Relaxed structures: In0.0625Al0.0625Ga0.875Sb/GaAs0.0625Sb0.9375 on InAs(001)

Each layer is strained to the substrate's lattice, and an alloy is one quasirandom cell.

A superlattice of the two layers (Al2As2Ga44In2Sb46), relaxed in r2SCAN:
96
Lattice="8.6069 0 0 0 8.6069 0 0 0 36.7894" pbc="T T T"
Ga 0.052 4.321 0.726
Ga 4.251 4.32 0.729
Al 0.025 8.589 0.774
Ga 4.277 8.589 0.772
Sb 6.455 4.388 2.191
Sb 2.152 4.305 2.338
Sb 6.447 8.513 2.253
Sb 2.16 0 2.355
Ga 2.158 2.157 3.887
In 6.454 2.163 3.853
Ga 6.451 6.435 3.854
Ga 2.156 6.451 3.884
Sb 4.309 6.447 5.417
Sb 8.601 6.449 5.411
Sb 0.08 2.154 5.492
Sb 4.228 2.156 5.497
Ga 0.012 4.32 6.985
Ga 4.293 4.32 6.988
Ga 0.01 8.587 6.981
Ga 4.294 8.587 6.983
Sb 2.154 4.316 8.525
Sb 6.454 4.304 8.507
Sb 2.151 8.592 8.529
Sb 6.456 8.606 8.51
Ga 6.453 2.156 10.049
Ga 6.453 6.451 10.049
Ga 2.154 2.157 10.054
Ga 2.153 6.448 10.053
Sb 4.307 2.156 11.598
Sb 8.604 2.163 11.591
Sb 0.01 6.446 11.571
Sb 4.293 6.451 11.578
Ga 0.006 4.318 13.128
Ga 4.298 4.317 13.131
Al 0.019 8.595 13.118
Ga 4.286 8.594 13.115
Sb 6.447 8.519 14.61
Sb 2.162 0.002 14.687
Sb 2.152 4.303 14.68
Sb 6.455 4.386 14.656
Ga 2.158 2.156 16.226
Ga 2.156 6.453 16.22
In 6.454 2.124 16.268
Ga 6.451 6.481 16.263
Sb 0.025 6.478 17.781
Sb 4.279 6.475 17.788
Sb 0.112 2.129 17.867
Sb 4.196 2.132 17.873
Ga 0.023 4.325 19.311
Ga 4.281 4.325 19.318
Ga 0.119 8.586 19.399
Ga 4.184 8.586 19.402
Sb 6.457 4.306 20.816
Sb 6.456 8.604 20.813
Sb 2.15 4.329 20.857
As 2.151 8.583 20.862
Ga 2.151 2.058 22.271
Ga 6.455 2.146 22.339
Ga 6.456 6.461 22.347
Ga 2.151 6.551 22.312
Sb 0.013 2.133 23.842
Sb 4.289 2.134 23.841
Sb 0.006 6.474 23.858
Sb 4.297 6.474 23.857
Ga 4.305 0.003 25.396
Ga 8.604 0.003 25.396
Ga 0.009 4.301 25.367
Ga 4.293 4.301 25.367
Sb 2.151 0.001 26.916
Sb 6.455 0.003 26.918
Sb 2.151 4.303 26.907
Sb 6.455 4.302 26.916
Ga 2.151 2.155 28.436
Ga 2.151 6.453 28.436
Ga 6.455 2.136 28.458
Ga 6.455 6.472 28.458
Sb 0.013 2.137 29.977
Sb 4.289 2.136 29.975
Sb 0.015 6.472 29.982
Sb 4.287 6.473 29.98
Ga 4.208 0.004 31.55
Ga 4.304 4.301 31.467
Ga 8.605 4.301 31.473
Ga 0.094 0.004 31.551
As 2.152 0.011 32.979
Sb 6.454 0.003 32.999
Sb 2.155 4.295 32.978
Sb 6.451 4.302 33.001
Ga 2.155 2.057 34.434
Ga 2.154 6.552 34.39
Ga 6.453 2.149 34.53
Ga 6.452 6.46 34.521
Sb 0.025 2.139 36.017
Sb 4.278 2.13 36.026
Sb 0.047 6.47 35.977
Sb 4.256 6.476 35.986
